Relaxed structures from a DFT study of interstitial H in a stack of amorphous HfO2 between W(110) electrodes

They can include metastable forms and reference structures, such as a clean host or a free molecule. Learned potentials proposed many of the starting structures, and made any amorphous part.

A periodic cell (HHf52O104W80), relaxed in r2SCAN:
237
Lattice="10.3903 0 0 -0.9665 10.9352 0 0.1414 0.2053 28.308" pbc="T T T"
W 7.915 0.487 0.15
W 2.593 1.889 0.126
W -0.075 2.664 0.14
W 4.949 3.941 0.098
W 7.412 5.903 0.133
W 1.822 10.127 0.115
W 5.201 1.212 0.185
W 4.467 9.443 0.163
W 3.5 5.687 2.243
W 0.842 6.366 2.183
W 8.6 7.04 2.245
W 5.915 7.708 2.233
W 0.575 9.097 2.202
W 3.987 0.215 2.342
W 1.324 0.89 2.299
W 9.053 1.559 2.296
W 6.429 2.266 2.304
W 3.761 2.956 2.306
W 1.082 3.626 2.282
W 8.828 4.299 2.299
W 6.155 4.972 2.258
W 3.236 8.388 2.274
W 8.337 9.744 2.25
W 5.681 10.44 2.309
W 7.864 0.554 4.527
W 5.2 1.234 4.543
W 2.533 1.929 4.543
W -0.106 2.592 4.542
W 7.615 3.285 4.539
W 4.964 3.965 4.528
W 2.296 4.66 4.498
W -0.351 5.326 4.507
W 7.372 6.015 4.477
W 4.718 6.689 4.489
W 2.04 7.393 4.498
W -0.603 8.065 4.48
W 7.126 8.751 4.486
W 4.466 9.428 4.504
W 1.795 10.124 4.527
W -0.841 10.799 4.527
W 8.846 4.304 6.731
W 0.865 6.378 6.731
W 8.57 7.042 6.68
W 5.917 7.709 6.69
W 3.232 8.405 6.742
W 8.33 9.797 6.745
W 5.677 10.477 6.718
W 3.965 0.238 6.764
W 1.332 0.907 6.813
W 9.057 1.589 6.813
W 6.442 2.248 6.817
W 3.762 2.941 6.782
W 1.13 3.609 6.784
W 6.19 4.968 6.784
W 3.503 5.687 6.765
W 0.611 9.098 6.772
W 4.542 9.477 8.837
W 2.386 4.76 8.927
W -0.384 5.318 8.905
W 7.385 5.921 8.887
W 9.648 7.95 8.853
W 7.097 8.765 8.863
W 5.153 1.23 9.001
W -0.023 2.714 9.016
W 4.974 3.994 8.958
W 4.676 6.825 8.955
W 1.808 10.116 8.989
W -0.796 10.823 8.972
W 7.846 0.488 9.105
W 2.088 7.409 9.066
W 2.617 1.907 9.202
W 7.725 3.223 9.216
O 5.822 5.588 10.253
O 8.246 8.432 10.603
O 1.817 8.814 10.71
O 1.166 2.33 10.809
O 3.965 1.667 10.913
O 8.026 0.385 11.139
O 7.617 3.05 11.219
O -0.652 10.894 11.249
Hf -0.191 8.847 11.383
Hf 3.796 9.082 11.545
Hf 9.469 1.792 11.585
Hf 0.607 5.195 11.613
H 8.267 5.955 11.631
Hf 6.013 1.678 11.732
Hf 4.664 5.744 11.933
Hf 6.885 9.284 11.993
O 5.497 7.759 12.113
Hf 2.163 0.938 12.155
O 2.623 5.32 12.254
O 0.155 7.027 12.265
O 5.118 10.46 12.351
O 9.869 3.657 12.48
O 5.448 3.866 12.494
O 2.638 10.473 12.548
O 8.108 5.836 12.588
O 8.8 8.731 13.036
O 3.032 7.901 13.079
O 7.533 1.862 13.305
O 2.435 2.502 13.406
Hf 7.642 3.92 13.393
O 0.04 1.394 13.468
O 0.529 10.204 13.55
O 5.059 1.553 13.724
O 7.116 10.241 13.791
O 0.477 5.309 13.933
O 4.529 5.666 14.082
Hf 2.384 6.216 14.134
Hf 9.427 7.035 14.149
Hf 2.266 9.374 14.273
Hf 0.604 3.276 14.369
Hf 4.197 3.278 14.4
Hf 9.064 10.471 14.426
Hf 6.533 0.419 14.557
O 0.997 7.708 14.679
O 8.964 3.528 14.902
O 6.257 3.743 14.994
O 7.828 5.9 14.998
O 2.415 4.346 15.116
O 4.152 9.922 15.132
O 9.026 8.727 15.571
Hf 5.766 6.007 15.741
O 3.179 7.307 15.801
O 6.079 8.015 15.849
O 8.628 0.203 15.974
O 0.805 0.653 16.101
O 3.477 2.077 16.055
O -0.318 6.383 16.281
O 1.66 9.579 16.263
O 6.319 1.28 16.46
O 0.401 3.479 16.518
O 4.517 4.373 16.516
Hf 8.996 4.773 16.544
Hf 4.289 8.69 16.834
Hf 1.229 7.567 16.882
Hf 7.583 9.081 16.938
Hf 2.64 0.577 17.107
Hf 6.154 3.189 17.073
Hf 2.523 3.939 17.203
O 6.986 5.091 17.169
Hf 9.712 1.335 17.276
O 8.308 2.89 17.58
O 1.995 5.825 17.759
O 5.087 6.728 17.835
O 5.819 9.648 17.827
O 3.389 10.516 17.783
O 1.949 2.244 18.164
O 7.833 7.626 18.26
O 8.43 10.445 18.291
Hf 6.036 0.49 18.439
O 2.974 8.149 18.449
O 5.2 2.333 18.632
O 0.393 8.159 18.564
O 9.018 5.322 18.756
O 3.568 4.309 19.047
Hf 6.669 6.056 19.024
O 1.228 10.996 19.149
O 9.896 1.679 19.374
Hf 3.335 6.308 19.39
O 6.786 4.088 19.616
Hf 9.395 7.32 19.631
Hf 8.893 3.529 19.703
O 7.429 0.955 19.814
Hf 2.626 9.686 19.756
O 0.669 3.782 19.94
Hf 1.584 1.884 20.15
O 4.181 10.861 20.205
Hf 8.177 10.808 20.315
Hf 4.872 3.561 20.427
O 5.125 6.012 20.42
O 9.136 9.039 20.686
O 7.54 6.857 20.779
O 3.438 2.089 20.972
O 2.32 5.918 21.001
O 3.906 8.326 21.115
O -0.238 6.47 21.242
O 6.546 9.636 21.328
O 0.569 0.405 21.373
O 9.082 4.227 21.511
O 1.623 9.465 21.504
Hf 6.467 0.571 21.702
Hf 0.874 4.805 21.692
O 6.131 2.536 21.774
Hf 5.756 7.759 21.77
O 8.531 1.119 22.079
O 1.327 2.774 22.257
O 4.241 4.076 22.386
Hf -0.228 9.353 22.407
Hf 8.539 5.911 22.67
O 4.664 0.206 22.752
Hf 10.236 1.489 23.025
O 6.471 6.136 22.986
Hf 3.105 9.233 23.004
Hf 3.487 2.165 23.128
O 9.265 7.767 23.254
Hf 5.977 4.086 23.468
O 4.972 8.498 23.516
O 0.027 5.294 23.632
O 7.945 4.075 23.714
O 9.161 10.532 23.764
O 1.152 8.811 23.884
O 2.112 0.969 24.14
O 5.274 2.304 24.333
O 10.171 2.542 24.715
O 2.839 3.517 24.719
O 2.154 6.502 24.828
Hf 0.246 7.096 24.818
O 6.362 10.896 24.901
O 3.144 9.677 24.996
O 8.631 6.155 25.091
O 5.483 4.868 25.238
Hf 9.158 4.175 25.419
Hf 1.162 10.191 25.625
Hf 3.494 5.355 25.668
Hf 5.017 9.231 25.66
Hf 8.227 10.178 25.691
Hf 6.443 1.542 25.823
Hf 1.563 2.367 25.842
O 7.042 8.507 25.787
Hf 6.732 6.47 25.894
O -0.483 8.841 25.887
O 4.738 7.155 26.021
O 0.459 0.419 26.19
O 7.677 3.086 26.152
O 2.888 0.9 26.711
O 0.492 4.177 26.676
O 4.47 11.001 26.786
O 0.51 6.931 27.002
W 7.762 3.411 28.248
W 4.769 6.968 28.248
W -0.509 8.357 28.163
W 2.523 4.734 28.299
W -0.238 5.497 28.289
W 2.172 7.555 28.284
W 7.233 8.879 28.293
W -0.751 11.112 28.282

A periodic cell (HHf52O104W80), relaxed in r2SCAN:
237
Lattice="10.3903 0 0 -0.9665 10.9352 0 0.1414 0.2053 28.308" pbc="T T T"
W 7.878 0.458 0.125
W 2.554 1.856 0.116
W -0.113 2.639 0.121
W 4.909 3.911 0.072
W 7.371 5.875 0.11
W 4.427 9.413 0.141
W 1.786 10.098 0.093
W 5.163 1.185 0.16
W 6.11 4.937 2.229
W 3.454 5.653 2.213
W 0.797 6.332 2.156
W 8.552 7.009 2.22
W 5.869 7.674 2.207
W 3.19 8.355 2.245
W 0.528 9.065 2.176
W 8.288 9.712 2.228
W 3.943 0.18 2.319
W 1.278 0.855 2.276
W 9.007 1.526 2.271
W 6.384 2.231 2.279
W 3.715 2.924 2.28
W 1.038 3.594 2.258
W 8.78 4.263 2.275
W 5.638 10.405 2.282
W 7.32 5.979 4.45
W 7.816 0.515 4.503
W 5.151 1.196 4.517
W 2.485 1.89 4.514
W -0.158 2.553 4.514
W 7.566 3.245 4.512
W 4.914 3.926 4.497
W 2.244 4.623 4.468
W -0.404 5.29 4.475
W 4.668 6.653 4.455
W 1.986 7.36 4.462
W -0.657 8.031 4.452
W 7.077 8.715 4.459
W 4.418 9.392 4.477
W 1.742 10.09 4.496
W -0.893 10.762 4.502
W 3.913 0.193 6.739
W 1.075 3.567 6.747
W 8.792 4.263 6.7
W 6.144 4.925 6.74
W 3.444 5.649 6.712
W 0.798 6.342 6.694
W 8.511 7 6.657
W 5.858 7.668 6.665
W 3.166 8.374 6.689
W 0.55 9.063 6.744
W 8.273 9.754 6.729
W 5.625 10.437 6.695
W 1.278 0.863 6.785
W 9.002 1.548 6.792
W 6.391 2.203 6.792
W 3.707 2.894 6.752
W 7.326 5.885 8.844
W 4.607 6.795 8.841
W 9.59 7.901 8.84
W 4.48 9.428 8.795
W 4.925 3.907 8.906
W 2.301 4.715 8.863
W -0.418 5.283 8.862
W 7.043 8.728 8.857
W -0.84 10.789 8.947
W 5.089 1.169 8.989
W -0.079 2.672 8.988
W 2.02 7.361 9.011
W 1.748 10.068 8.968
W 7.8 0.445 9.094
W 2.533 1.807 9.173
W 7.66 3.179 9.2
H 3.462 3.991 10.116
O 5.646 5.536 10.136
O 8.215 8.44 10.592
O 1.795 8.729 10.685
O 1.094 2.305 10.82
O 3.9 1.592 10.875
O 8.055 0.368 11.12
O 7.575 2.967 11.168
O -0.655 10.839 11.26
Hf -0.218 8.792 11.354
Hf 3.808 9.068 11.527
Hf 9.437 1.826 11.573
Hf 0.559 5.198 11.625
Hf 5.948 1.683 11.777
Hf 6.923 9.365 12.003
Hf 5.4 5.757 12.145
O 5.546 7.853 12.1
Hf 2.103 0.924 12.164
O 2.45 5.339 12.239
O -0.013 6.976 12.333
O 5.102 10.466 12.285
O 5.325 3.633 12.526
O 9.762 3.738 12.541
O 7.229 5.584 12.518
O 2.6 10.45 12.475
O 3.086 7.948 13.116
O 8.833 8.792 13.068
O 7.515 1.852 13.32
O 0.068 1.42 13.413
O 2.445 2.473 13.423
Hf 7.721 3.904 13.544
O 0.577 10.263 13.671
O 5.045 1.446 13.8
O 7.099 10.252 13.827
O 0.522 5.315 14.071
O 4.568 5.609 14.083
Hf 2.476 6.173 14.058
Hf 9.605 7.151 14.312
Hf 2.339 9.435 14.261
Hf 4.223 3.211 14.356
Hf 0.668 3.302 14.421
Hf 9.071 10.531 14.416
Hf 6.608 0.491 14.661
O 8.265 5.726 14.811
O 1.185 7.706 14.759
O 9.065 3.323 15.037
O 6.258 3.733 15.071
O 2.522 4.34 15.143
O 4.227 9.955 15.144
O 9.099 8.812 15.612
Hf 5.445 6.098 15.917
O 3.463 7.179 15.875
O 6.133 8.016 15.924
O 8.641 0.252 15.961
O 0.831 0.711 16.108
O 3.511 2.087 16.085
O 1.839 9.563 16.298
O -0.256 6.5 16.41
Hf 9.093 4.822 16.523
O 6.39 1.372 16.55
O 0.509 3.59 16.572
O 4.541 4.43 16.734
Hf 4.298 8.813 16.86
Hf 1.36 7.576 16.966
Hf 7.608 9.115 16.953
Hf 2.665 0.617 17.122
O 7.035 5.277 17.05
Hf 6.235 3.303 17.172
Hf 9.718 1.39 17.259
Hf 2.554 3.973 17.267
O 8.38 2.989 17.603
O 2.065 5.868 17.844
O 5.843 9.73 17.816
O 3.42 10.588 17.829
O 5.101 6.794 17.989
O 1.992 2.268 18.194
O 7.868 7.711 18.307
O 8.437 10.514 18.283
Hf 6.057 0.564 18.488
O 3.011 8.195 18.465
O 0.466 8.219 18.602
O 5.168 2.365 18.657
O 9.021 5.385 18.763
Hf 6.732 6.092 19.023
O 3.51 4.343 19.171
O 1.241 11.024 19.165
O 9.93 1.715 19.37
O 6.769 4.085 19.427
Hf 3.397 6.372 19.505
Hf 9.447 7.355 19.624
Hf 8.946 3.567 19.688
O 7.461 1.012 19.847
Hf 2.644 9.728 19.763
O 0.673 3.829 19.944
Hf 1.607 1.912 20.167
O 4.22 10.869 20.247
Hf 8.203 10.847 20.319
Hf 4.887 3.585 20.427
O 5.194 5.939 20.477
O 9.144 9.068 20.675
O 7.567 6.876 20.796
O 3.459 2.084 20.997
O 2.345 5.964 21.101
O 3.943 8.269 21.056
O -0.214 6.515 21.254
O 6.561 9.665 21.342
O 0.598 0.417 21.372
O 9.048 4.279 21.489
O 1.651 9.461 21.505
Hf 6.501 0.599 21.741
Hf 0.884 4.843 21.709
O 6.186 2.583 21.761
Hf 5.789 7.767 21.771
O 8.57 1.134 22.103
O 1.329 2.801 22.25
O 4.243 4.065 22.408
Hf -0.217 9.346 22.397
Hf 8.538 5.931 22.675
O 4.683 0.209 22.768
Hf 10.283 1.484 23.042
O 6.482 6.16 23.017
Hf 3.116 9.235 23.005
Hf 3.494 2.172 23.13
O 9.254 7.783 23.261
Hf 5.988 4.085 23.464
O 4.972 8.501 23.502
O 0.025 5.303 23.63
O 7.956 4.092 23.719
O 9.173 10.515 23.756
O 1.156 8.802 23.875
O 2.082 0.974 24.117
O 5.288 2.3 24.316
O 10.171 2.556 24.717
O 2.835 3.508 24.719
O 2.145 6.498 24.83
Hf 0.239 7.095 24.815
O 6.349 10.879 24.867
O 3.133 9.673 24.983
O 8.633 6.161 25.096
O 5.474 4.854 25.233
Hf 9.151 4.177 25.429
Hf 1.138 10.182 25.608
Hf 3.485 5.346 25.656
Hf 5.005 9.22 25.652
Hf 8.213 10.167 25.666
Hf 6.443 1.523 25.81
Hf 1.557 2.362 25.838
O 7.027 8.5 25.797
Hf 6.716 6.457 25.869
O -0.501 8.833 25.876
O 4.723 7.145 25.997
O 7.661 3.077 26.129
O 0.437 0.412 26.174
O 2.872 0.882 26.69
O 0.508 4.18 26.686
O 4.457 10.984 26.766
O 0.475 6.911 26.989
W -0.545 8.335 28.149
W 7.727 3.384 28.222
W 4.735 6.935 28.224
W 2.471 4.695 28.262
W -0.279 5.476 28.277
W 2.136 7.529 28.26
W 7.196 8.851 28.257
W -0.785 11.086 28.263

A periodic cell (HHf52O104W80), relaxed in r2SCAN:
237
Lattice="10.3903 0 0 -0.9665 10.9352 0 0.1414 0.2053 28.308" pbc="T T T"
W 7.889 0.445 0.117
W 2.566 1.847 0.11
W -0.105 2.63 0.117
W 4.923 3.903 0.067
W 7.383 5.863 0.106
W 4.435 9.403 0.137
W 1.795 10.089 0.086
W 5.173 1.174 0.16
W 6.121 4.927 2.228
W 3.468 5.642 2.21
W 0.806 6.321 2.153
W 8.563 6.994 2.216
W 5.881 7.662 2.201
W 3.2 8.34 2.244
W 0.541 9.049 2.171
W 8.302 9.699 2.222
W 3.956 0.166 2.312
W 1.293 0.843 2.268
W 9.021 1.514 2.266
W 6.397 2.218 2.272
W 3.729 2.912 2.277
W 1.051 3.583 2.251
W 8.791 4.251 2.27
W 5.65 10.391 2.277
W -0.645 8.017 4.449
W 7.092 8.695 4.45
W 7.831 0.502 4.492
W 5.164 1.182 4.51
W 2.496 1.875 4.503
W -0.144 2.538 4.502
W 7.579 3.235 4.502
W 4.929 3.913 4.492
W 2.255 4.613 4.46
W -0.391 5.276 4.471
W 7.333 5.966 4.45
W 4.68 6.638 4.463
W 2.002 7.343 4.464
W 4.431 9.374 4.474
W 1.754 10.074 4.493
W -0.878 10.747 4.489
W 3.924 0.171 6.731
W 3.713 2.891 6.733
W 1.084 3.562 6.729
W 8.801 4.25 6.689
W 3.464 5.633 6.715
W 0.812 6.333 6.689
W 8.519 6.981 6.653
W 5.869 7.646 6.671
W 3.18 8.359 6.703
W 0.563 9.041 6.737
W 8.291 9.737 6.714
W 5.651 10.401 6.669
W 1.299 0.853 6.785
W 9.022 1.531 6.762
W 6.399 2.196 6.787
W 6.147 4.907 6.769
W 2.254 4.686 8.84
W 9.594 7.892 8.829
W 4.507 9.407 8.804
W 5.197 1.128 8.878
W -0.417 5.275 8.858
W 7.325 5.873 8.869
W 4.612 6.718 8.859
W 7.055 8.716 8.851
W -0.846 10.771 8.911
W -0.071 2.653 8.985
W 4.773 3.851 8.968
W 2.028 7.366 9.018
W 1.8 10.059 8.992
W 7.82 0.437 9.066
W 7.727 3.182 9.132
W 2.534 1.821 9.194
O 5.647 5.439 10.168
H 2.699 0.434 10.387
O 4.408 2.236 10.478
O 8.192 8.394 10.598
O 1.787 8.722 10.712
O 1.095 2.317 10.861
O 8.015 0.411 11.125
O 7.566 2.998 11.117
Hf -0.24 8.77 11.333
O -0.686 10.818 11.251
Hf 3.785 9.11 11.523
Hf 9.393 1.876 11.557
Hf 0.509 5.211 11.606
Hf 6.057 1.675 11.747
Hf 6.915 9.379 11.982
O 5.531 7.891 12.118
O 2.404 5.332 12.222
Hf 5.459 5.799 12.157
Hf 1.914 0.899 12.31
O -0.032 6.985 12.346
O 5.085 10.491 12.275
O 9.732 3.758 12.546
O 7.298 5.66 12.51
O 2.563 10.568 12.48
O 5.466 3.697 12.609
O 3.062 7.991 13.112
O 8.814 8.809 13.069
O 7.569 1.875 13.309
O 0.057 1.417 13.41
O 2.437 2.495 13.43
Hf 7.682 3.945 13.554
O 0.543 10.268 13.734
O 5.078 1.488 13.758
O 7.06 10.257 13.822
Hf 2.459 6.192 14.031
O 0.498 5.338 14.089
O 4.56 5.64 14.077
Hf 9.585 7.158 14.315
Hf 2.333 9.468 14.265
Hf 4.236 3.236 14.362
Hf 0.655 3.343 14.435
Hf 9.011 10.517 14.435
Hf 6.599 0.527 14.662
O 8.236 5.741 14.832
O 1.171 7.725 14.755
O 9.055 3.343 15.043
O 6.257 3.731 15.106
O 2.514 4.371 15.14
O 4.217 9.993 15.139
O 9.065 8.816 15.619
Hf 5.42 6.119 15.932
O 3.447 7.196 15.878
O 6.106 8.035 15.93
O 8.616 0.255 15.959
O 0.813 0.723 16.13
O 3.515 2.082 16.055
O 1.854 9.572 16.297
O -0.272 6.513 16.411
Hf 9.074 4.835 16.534
O 6.386 1.384 16.564
O 0.504 3.611 16.577
O 4.522 4.436 16.726
Hf 4.267 8.842 16.857
Hf 1.347 7.586 16.962
Hf 7.578 9.115 16.973
Hf 2.66 0.643 17.121
O 7.015 5.293 17.063
Hf 6.223 3.317 17.194
Hf 9.693 1.393 17.263
Hf 2.542 4.009 17.274
O 8.368 3.001 17.609
O 5.817 9.731 17.831
O 3.408 10.613 17.834
O 2.048 5.89 17.86
O 5.083 6.8 17.999
O 2.022 2.294 18.2
O 7.853 7.714 18.315
O 8.404 10.523 18.286
Hf 6.053 0.576 18.5
O 2.994 8.215 18.468
O 0.441 8.235 18.588
O 5.15 2.369 18.666
O 9.009 5.39 18.767
Hf 6.719 6.098 19.034
O 3.515 4.373 19.172
O 1.226 11.036 19.162
O 9.93 1.72 19.363
O 6.754 4.091 19.428
Hf 3.393 6.4 19.521
Hf 9.44 7.36 19.627
Hf 8.94 3.571 19.692
Hf 2.635 9.749 19.764
O 7.459 1.031 19.853
O 0.664 3.837 19.941
Hf 1.6 1.921 20.167
O 4.216 10.878 20.255
Hf 8.195 10.854 20.329
Hf 4.872 3.591 20.434
O 5.19 5.957 20.49
O 9.137 9.073 20.674
O 7.565 6.882 20.8
O 3.453 2.09 20.997
O 3.938 8.272 21.046
O 2.344 5.968 21.114
O -0.214 6.522 21.252
O 6.557 9.674 21.34
O 0.593 0.421 21.369
O 9.039 4.288 21.488
O 1.646 9.467 21.503
Hf 0.879 4.848 21.712
Hf 6.498 0.607 21.751
O 6.182 2.589 21.761
Hf 5.786 7.77 21.772
O 8.569 1.139 22.106
O 1.321 2.805 22.244
O 4.239 4.067 22.413
Hf -0.222 9.345 22.399
Hf 8.534 5.933 22.68
O 4.678 0.21 22.768
Hf 10.286 1.482 23.046
O 6.478 6.161 23.02
Hf 3.111 9.236 23.004
Hf 3.493 2.171 23.135
O 9.251 7.784 23.261
Hf 5.988 4.082 23.466
O 4.965 8.499 23.497
O 0.026 5.303 23.626
O 7.955 4.091 23.719
O 9.169 10.512 23.753
O 1.155 8.798 23.871
O 2.075 0.973 24.108
O 5.29 2.294 24.313
O 10.168 2.555 24.716
O 2.835 3.502 24.718
O 2.146 6.494 24.828
Hf 0.241 7.091 24.815
O 6.346 10.872 24.857
O 3.132 9.672 24.979
O 8.632 6.158 25.089
O 5.475 4.845 25.237
Hf 9.149 4.175 25.432
Hf 5.005 9.212 25.649
Hf 1.138 10.177 25.61
Hf 3.487 5.341 25.656
Hf 8.21 10.162 25.668
Hf 6.446 1.514 25.81
Hf 1.555 2.358 25.838
O 7.026 8.493 25.781
Hf 6.717 6.452 25.867
O -0.499 8.828 25.874
O 4.724 7.138 25.991
O 7.665 3.066 26.127
O 0.439 0.408 26.17
O 2.876 0.877 26.681
O 0.507 4.166 26.679
O 4.459 10.974 26.766
O 0.478 6.9 26.982
W -0.536 8.326 28.14
W 7.737 3.372 28.221
W 4.745 6.926 28.224
W 2.488 4.689 28.265
W -0.265 5.467 28.273
W 2.152 7.521 28.255
W 7.203 8.841 28.256
W -0.775 11.074 28.261

A periodic cell (HHf52O104W80), relaxed in r2SCAN:
237
Lattice="10.3903 0 0 -0.9665 10.9352 0 0.1414 0.2053 28.308" pbc="T T T"
W 7.876 0.452 0.12
W 2.551 1.854 0.114
W -0.12 2.637 0.121
W 4.906 3.909 0.074
W 7.368 5.871 0.112
W 4.423 9.411 0.141
W 1.782 10.096 0.089
W 5.161 1.183 0.162
W 6.108 4.933 2.232
W 3.452 5.651 2.216
W 0.793 6.328 2.159
W 8.549 7.005 2.222
W 5.867 7.67 2.208
W 3.186 8.351 2.246
W 0.526 9.061 2.175
W 8.285 9.709 2.227
W 3.939 0.178 2.317
W 1.275 0.852 2.274
W 9.004 1.525 2.274
W 6.382 2.227 2.277
W 3.712 2.92 2.281
W 1.036 3.593 2.259
W 8.778 4.262 2.279
W 5.636 10.4 2.282
W 7.812 0.512 4.498
W 5.148 1.192 4.515
W 2.475 1.89 4.516
W -0.162 2.55 4.513
W 7.561 3.244 4.519
W 4.911 3.924 4.496
W 2.24 4.621 4.468
W -0.407 5.285 4.483
W 7.318 5.973 4.457
W 4.665 6.648 4.462
W 1.984 7.355 4.464
W -0.661 8.025 4.452
W 7.077 8.707 4.462
W 4.416 9.387 4.477
W 1.74 10.085 4.495
W -0.895 10.757 4.497
W 3.904 0.193 6.739
W 3.7 2.89 6.741
W 8.788 4.251 6.71
W 3.441 5.65 6.721
W 0.801 6.339 6.693
W 8.512 6.984 6.667
W 5.858 7.657 6.674
W 3.17 8.37 6.693
W 0.55 9.062 6.738
W 8.267 9.752 6.718
W 5.622 10.428 6.691
W 1.273 0.862 6.78
W 8.998 1.54 6.779
W 6.378 2.192 6.786
W 1.064 3.583 6.759
W 6.13 4.913 6.76
W 9.611 7.955 8.805
W 7.051 8.718 8.85
W 4.47 9.422 8.791
W 4.892 3.907 8.887
W 2.263 4.697 8.859
W 7.318 5.884 8.872
W 4.592 6.781 8.861
W 5.088 1.162 8.98
W -0.09 2.647 8.974
W 9.94 5.282 8.951
W 2.008 7.371 9.013
W 1.745 10.07 8.964
W -0.849 10.791 8.958
W 7.793 0.442 9.085
W 7.643 3.156 9.149
W 2.54 1.867 9.184
O 5.613 5.49 10.137
H 9.167 5.624 10.52
O 8.221 8.385 10.591
O 1.788 8.735 10.696
O 3.932 1.66 10.831
O 1.114 2.31 10.814
O 8.029 0.376 11.113
O 7.569 2.984 11.155
O -0.695 10.846 11.245
Hf -0.225 8.807 11.352
Hf 9.412 1.837 11.548
Hf 3.798 9.085 11.52
Hf 0.539 5.204 11.669
Hf 5.959 1.685 11.757
Hf 6.918 9.358 11.988
Hf 5.37 5.761 12.143
O 5.536 7.858 12.089
Hf 2.068 0.922 12.164
O 2.487 5.349 12.208
O 0.016 7.01 12.349
O 5.098 10.467 12.283
O 5.307 3.636 12.508
O 7.202 5.588 12.513
O 2.596 10.486 12.47
O 9.753 3.723 12.55
O 3.087 7.963 13.114
O 8.809 8.788 13.058
O 7.518 1.855 13.309
O 0.078 1.41 13.39
O 2.441 2.468 13.418
Hf 7.717 3.908 13.528
O 0.551 10.222 13.623
O 5.048 1.452 13.79
O 7.091 10.255 13.813
O 0.537 5.303 14.026
Hf 2.484 6.173 14.038
O 4.566 5.61 14.084
Hf 4.222 3.212 14.339
Hf 9.608 7.162 14.309
Hf 2.33 9.442 14.25
Hf 0.667 3.287 14.419
Hf 9.054 10.528 14.398
Hf 6.601 0.493 14.648
O 8.28 5.722 14.791
O 1.191 7.699 14.757
O 9.063 3.318 15.032
O 6.255 3.733 15.059
O 2.52 4.341 15.133
O 4.219 9.959 15.136
O 9.098 8.815 15.602
Hf 5.44 6.101 15.917
O 3.464 7.18 15.871
O 6.132 8.019 15.917
O 8.639 0.249 15.951
O 0.829 0.724 16.085
O 3.508 2.087 16.078
O 1.827 9.57 16.283
O -0.251 6.492 16.393
O 6.388 1.371 16.541
Hf 9.09 4.819 16.514
O 0.508 3.594 16.564
O 4.54 4.431 16.731
Hf 4.297 8.817 16.85
Hf 7.606 9.116 16.948
O 7.035 5.278 17.039
Hf 1.363 7.572 16.956
Hf 2.662 0.619 17.113
Hf 9.716 1.39 17.248
Hf 6.234 3.302 17.161
Hf 2.554 3.972 17.259
O 8.378 2.987 17.596
O 2.065 5.867 17.838
O 5.842 9.731 17.809
O 3.416 10.589 17.819
O 5.101 6.794 17.985
O 1.986 2.268 18.185
O 7.867 7.71 18.299
O 8.439 10.515 18.274
Hf 6.053 0.565 18.481
O 3.009 8.196 18.455
O 5.167 2.366 18.649
O 0.461 8.216 18.588
O 9.02 5.385 18.754
Hf 6.732 6.09 19.017
O 3.507 4.342 19.166
O 1.239 11.024 19.157
O 9.928 1.715 19.362
O 6.769 4.085 19.419
Hf 3.395 6.371 19.498
Hf 9.446 7.356 19.618
Hf 8.945 3.568 19.681
O 7.458 1.008 19.839
Hf 2.641 9.727 19.756
O 0.671 3.829 19.939
Hf 1.605 1.912 20.161
O 4.215 10.869 20.239
Hf 8.201 10.848 20.312
Hf 4.885 3.586 20.421
O 5.191 5.936 20.47
O 9.142 9.068 20.668
O 7.564 6.876 20.787
O 3.456 2.084 20.991
O 3.941 8.267 21.047
O 2.343 5.963 21.094
O -0.216 6.514 21.247
O 6.558 9.664 21.337
O 0.596 0.418 21.366
O 9.045 4.278 21.483
O 1.648 9.458 21.499
Hf 6.498 0.597 21.734
Hf 0.882 4.843 21.704
O 6.184 2.581 21.754
Hf 5.786 7.766 21.765
O 8.568 1.132 22.095
O 1.326 2.801 22.246
O 4.241 4.063 22.404
Hf -0.221 9.343 22.393
Hf 8.536 5.928 22.669
O 4.681 0.206 22.761
Hf 10.281 1.483 23.037
O 6.48 6.156 23.008
Hf 3.112 9.234 23
Hf 3.491 2.172 23.127
O 9.249 7.782 23.256
Hf 5.986 4.083 23.461
O 4.967 8.496 23.497
O 0.023 5.303 23.624
O 7.955 4.089 23.715
O 9.171 10.514 23.752
O 1.152 8.799 23.87
O 2.079 0.973 24.114
O 5.286 2.297 24.312
O 10.167 2.554 24.713
O 2.832 3.506 24.718
O 2.14 6.495 24.832
Hf 0.235 7.093 24.814
O 6.343 10.874 24.861
O 3.128 9.673 24.979
O 8.629 6.158 25.095
O 5.471 4.855 25.228
Hf 9.146 4.173 25.427
Hf 4.999 9.217 25.65
Hf 1.132 10.181 25.604
Hf 3.482 5.344 25.657
Hf 8.207 10.167 25.664
Hf 6.44 1.519 25.808
Hf 1.553 2.36 25.837
O 7.023 8.499 25.8
Hf 6.714 6.456 25.871
O -0.505 8.831 25.873
O 4.72 7.143 25.997
O 7.652 3.078 26.127
O 0.433 0.411 26.172
O 2.866 0.877 26.69
O 0.503 4.177 26.684
O 4.453 10.981 26.766
O 0.469 6.908 26.989
W -0.549 8.333 28.148
W 7.724 3.381 28.221
W 4.731 6.931 28.226
W 2.467 4.693 28.263
W -0.282 5.473 28.277
W 2.135 7.526 28.261
W 7.191 8.848 28.256
W -0.788 11.083 28.263
